Relaxed structures: Pnma LaAsTe(001) on P-3m1 Ag2BaS2(0001)

1 cell of LaAsTe(001) on 2 of Ag2BaS2(0001), with [010] along [11-20]; the film is strained by +4.0% and −4.5% in the plane and +0.6% along its normal. The learned potential PET-MAD placed the film on the substrate, for up to three pairs of terminations. DFT then relaxed up to 6 Å on each side of the interface, with the rest of the substrate held and the rest of the film rigid, and the same atoms of each slab alone.

The interface (16 Ag, 10 As, 8 Ba, 10 La, 16 S and 10 Te atoms), relaxed in r2SCAN+rVV10:
70
Lattice="4.3526 0 0 0 7.5389 0 0 0 67.2" pbc="T T F"
Ag 2.178 1.256 7.055
Ag 0.002 5.025 7.055
S 0.001 2.513 7.528
S 2.178 6.282 7.528
Ba 0.002 0 9.457
Ba 2.179 3.77 9.457
S 2.179 1.255 11.3
S 0.003 5.025 11.3
Ag 0 2.513 12.184
Ag 2.176 6.282 12.184
Ag 2.176 1.256 13.964
Ag 0 5.026 13.964
S 0 2.513 14.832
S 2.176 6.282 14.832
Ba 0 0 16.675
Ba 2.176 3.77 16.675
S 2.176 1.256 18.518
S 0 5.026 18.518
Ag 0 2.513 19.387
Ag 2.176 6.282 19.387
Ag 2.176 1.256 21.167
Ag 0 5.026 21.167
S 0 2.513 22.035
S 2.176 6.282 22.035
Ba 0 0 23.878
Ba 2.176 3.77 23.878
S 2.176 1.256 25.721
S 0 5.026 25.721
Ag 0 2.513 26.589
Ag 2.176 6.282 26.589
Ag 2.176 1.256 28.369
Ag 0 5.026 28.369
S 0.001 2.505 29.196
S 2.179 6.279 29.276
Ba 0.004 0.074 31.093
Ba 2.178 3.649 31.078
S 0.002 5.042 32.593
S 2.189 1.18 33.342
Ag 2.177 6.15 33.469
Ag 0.042 4.338 34.929
La 0.034 0.812 35.571
Te 2.214 6.045 36.215
As 0.037 3.412 37.256
As 2.211 2.015 37.863
Te 0.036 7.341 39.06
La 2.212 4.869 39.2
La 2.213 1.09 41.11
Te 0.035 3.475 41.147
As 2.211 5.883 42.326
As 0.039 7.145 43.122
Te 2.211 2.017 44.31
La 0.036 4.403 44.35
La 0.034 0.634 46.315
Te 2.212 5.789 46.357
As 0.036 3.376 47.541
As 2.205 2.116 48.339
Te 0.037 7.247 49.516
La 2.212 4.861 49.557
La 2.213 1.09 51.531
Te 0.035 3.475 51.568
As 2.211 5.883 52.747
As 0.039 7.145 53.543
Te 2.211 2.017 54.731
La 0.036 4.403 54.771
Te 2.212 5.907 56.607
La 0.034 0.691 56.83
As 0.038 3.391 58.04
As 2.199 2.103 58.895
La 2.219 5.091 59.585
Te 0.037 7.221 60.172

The strained slab of Pnma LaAsTe(001) alone (10 As, 10 La and 10 Te atoms), relaxed in r2SCAN+rVV10:
30
Lattice="4.3526 0 0 0 7.5389 0 0 0 38.4" pbc="T T F"
Te 2.224 5.697 7.043
La 0.047 0.358 7.524
As 0.033 3.359 8.269
As 2.224 2.009 9.158
La 2.219 4.758 10.346
Te 0.044 7.101 10.52
La 2.221 1.045 12.375
Te 0.043 3.43 12.412
As 2.218 5.837 13.591
As 0.046 7.099 14.387
Te 2.218 1.971 15.575
La 0.044 4.357 15.615
La 0.042 0.588 17.58
Te 2.22 5.743 17.622
As 0.044 3.33 18.806
As 2.213 2.071 19.604
La 2.22 4.815 20.822
Te 0.045 7.201 20.782
La 2.221 1.045 22.796
Te 0.043 3.43 22.833
As 2.218 5.837 24.013
As 0.046 7.099 24.808
Te 2.218 1.971 25.997
La 0.044 4.357 26.037
Te 2.22 5.861 27.872
La 0.041 0.645 28.096
As 0.046 3.345 29.305
As 2.207 2.058 30.161
La 2.226 5.045 30.85
Te 0.045 7.175 31.437
